Relaxed structures from a DFT study of the etch step (*N)2(*NH)Si(NH2) + H2O(g) → (*N)2(*NH)Si(OH) + NH3(g) (H2O replacing NH2) on amorphous Si3N4 with 4.3 NH2 and 4.3 NH per nm²

They can include metastable forms, forms that only their symmetry keeps from distorting, and reference structures, such as a clean host or a free molecule. Many lattices were held, and may come from another functional. Learned potentials proposed many of the starting structures, and made any amorphous part.

A slab (27 H, 45 N, 1 O and 31 Si atoms), relaxed in r2SCAN+rVV10 with the first 39 atoms held:
104
Lattice="10.7284 0 0 0.5929 10.8538 0 0 0 22.5" pbc="T T F"
H 2.188 4.547 6
H 5.754 2.33 6.18
H 10.494 4.26 6.169
H 3.997 7.335 6.398
H 6.981 8.052 6.418
H 3.483 2.948 6.589
H 6.258 10.457 6.727
H 5.228 4.858 6.786
Si 1.007 4.578 6.898
H 1.956 8.568 7.009
H 10.335 1.802 7.178
N 3.734 6.919 7.282
Si 5.192 1.868 7.478
N 3.711 2.662 7.536
N 8.811 6.255 7.483
H 2.967 10.382 7.474
N 5.474 0.144 7.553
H 8.732 0.884 7.606
H 11.187 8.916 7.608
N 0.959 6.191 7.706
Si 7.428 7.49 7.714
N 8.138 0.096 7.828
Si 4.791 5.75 7.882
Si 2.231 7.385 7.867
N 10.335 8.554 8.019
N 1.193 3.546 8.276
Si 10.277 6.88 8.401
N 3.258 10.443 8.433
Si 10.619 2.415 8.501
N 6.178 6.616 8.522
Si 6.696 0.455 8.708
N 6.376 2.136 8.84
Si 2.89 3.427 8.774
Si 9.291 9.658 8.783
Si 8.696 4.95 8.914
N 7.897 8.588 8.904
N 9.094 3.269 8.985
N 3.942 4.813 9.137
N 2.371 7.853 9.543
Si 2.263 0.797 9.617
N 0.539 1.138 9.563
Si 3.484 9.262 9.628
Si 7.499 3.027 9.825
N 9.803 5.959 9.788
N 7.273 4.739 9.892
N 3.079 2.264 9.999
N 4.979 8.627 9.998
Si 6.638 8.916 10.04
Si 6.422 6.199 10.216
N 7.1 10.531 10.343
N 9.642 10.517 10.316
Si 3.914 5.098 10.826
N 3.423 10.559 10.807
Si 10.524 0.262 10.894
Si 1.956 7.069 11.1
N 7.04 7.587 11.094
N 5.009 6.287 11.246
N 2.283 5.345 11.261
N 7.796 2.431 11.425
Si 10.032 5.742 11.452
Si 8.42 10.347 11.513
Si 3.645 2.454 11.629
N 4.627 3.8 11.625
Si 4.692 7.946 11.612
N 0.963 9.677 11.604
N 10.513 4.111 11.841
N 11.102 7.055 11.761
N 3.028 7.992 12.142
N 4.737 1.271 12.227
N 10.475 1.346 12.27
Si 9.428 2.758 12.259
Si 4.375 10.708 12.26
Si 1.46 4.264 12.398
Si 10.63 8.579 12.422
N 8.951 8.871 12.38
Si 6.436 1.775 12.509
H 5 4.047 12.537
N 8.719 6.028 12.513
Si 7.911 7.515 12.544
N 2.209 2.695 12.573
N 5.262 9.279 12.582
Si 2.14 9.368 12.836
N 7.373 0.401 12.904
Si 1.266 1.399 13.227
H 8.569 5.342 13.243
N 2.939 10.832 13.311
H 5.735 9.11 13.465
O 6.248 2.85 13.733
H 7.787 10.663 13.706
N 8.941 3.138 13.901
H 7.096 3.307 13.916
N 1.603 4.988 13.948
N 0.853 8.82 13.873
N 7.024 7.635 14.033
H 1.327 5.952 14.062
H 6.387 6.877 14.253
H 8.666 2.298 14.406
H 9.739 3.513 14.409
H 0.95 8.167 14.638
N 0.785 1.844 14.829
H 1.384 4.426 14.759
H 7.605 7.811 14.845
H 10.784 1.25 15.209
H 1.568 1.809 15.474

A slab (27 H, 45 N, 1 O and 31 Si atoms), relaxed in r2SCAN+rVV10 with the first 39 atoms held:
104
Lattice="10.7284 0 0 0.5929 10.8538 0 0 0 22.5" pbc="T T F"
H 2.188 4.547 6
H 5.754 2.33 6.18
H 10.494 4.261 6.169
H 3.997 7.335 6.398
H 6.981 8.052 6.418
H 3.483 2.948 6.589
H 6.258 10.457 6.727
H 5.228 4.859 6.786
Si 1.007 4.577 6.898
H 1.956 8.568 7.009
H 10.335 1.802 7.179
N 3.734 6.919 7.282
Si 5.192 1.868 7.478
N 3.711 2.662 7.536
N 8.811 6.255 7.483
H 2.967 10.382 7.474
N 5.474 0.144 7.553
H 8.732 0.884 7.606
H 11.187 8.916 7.608
N 0.959 6.191 7.706
Si 7.428 7.49 7.714
N 8.138 0.096 7.828
Si 4.791 5.75 7.882
Si 2.231 7.385 7.867
N 10.335 8.554 8.019
N 1.193 3.546 8.275
Si 10.277 6.88 8.401
N 3.258 10.443 8.433
Si 10.619 2.415 8.501
N 6.178 6.616 8.522
Si 6.697 0.455 8.707
N 6.376 2.136 8.839
Si 2.889 3.427 8.774
Si 9.291 9.658 8.783
Si 8.696 4.95 8.914
N 7.897 8.588 8.904
N 9.094 3.269 8.985
N 3.942 4.813 9.137
N 2.371 7.853 9.543
Si 2.174 0.794 9.591
N 0.465 1.086 9.576
Si 3.465 9.25 9.64
Si 7.537 2.985 9.78
N 9.816 5.951 9.784
N 7.281 4.707 9.915
N 3.055 2.227 10.008
N 5.018 8.762 10.102
Si 6.716 8.998 10.091
Si 6.456 6.198 10.221
N 7.033 10.675 10.271
N 9.607 10.39 10.39
Si 3.965 5.023 10.844
N 3.145 10.508 10.813
Si 10.528 0.08 10.978
Si 7.753 0.38 11.239
N 8.096 2.102 11.159
N 5.044 6.237 11.223
Si 1.995 7.041 11.16
N 6.947 7.685 11.225
N 2.355 5.304 11.318
Si 10.037 5.656 11.448
N 4.672 3.679 11.611
Si 4.884 7.917 11.641
Si 3.661 2.354 11.652
N 10.57 4.017 11.792
N 0.399 6.93 11.845
N 0.836 9.501 11.831
Si 9.49 2.659 12.162
N 3.142 7.997 12.182
N 4.517 1.029 12.316
N 10.498 1.239 12.296
Si 3.986 10.616 12.265
H 5.24 3.89 12.42
Si 1.487 4.197 12.411
N 8.604 5.811 12.365
N 2.222 2.602 12.609
Si 7.874 7.312 12.702
Si 10.559 8.348 12.713
N 7.305 0.015 12.844
N 5.215 9.411 12.802
H 8.389 5.002 12.952
Si 2.056 9.192 13.004
N 8.964 8.496 13.08
H 8.379 9.891 13.125
Si 5.678 0.086 13.187
Si 1.203 1.358 13.291
N 2.764 10.718 13.451
N 8.682 3.098 13.625
H 5.017 8.997 13.716
H 7.997 2.411 13.925
N 6.639 7.117 13.919
N 1.593 4.91 13.972
H 1.324 5.884 14.026
H 6.178 6.215 13.964
N 0.943 8.521 14.076
H 9.299 3.318 14.399
H 1.175 4.38 14.727
O 5.487 0.237 14.805
N 0.664 1.908 14.832
H 6.931 7.381 14.852
H 1.06 7.901 14.86
H 4.585 0.412 15.093
H 10.635 1.363 15.229
H 1.388 2.02 15.532
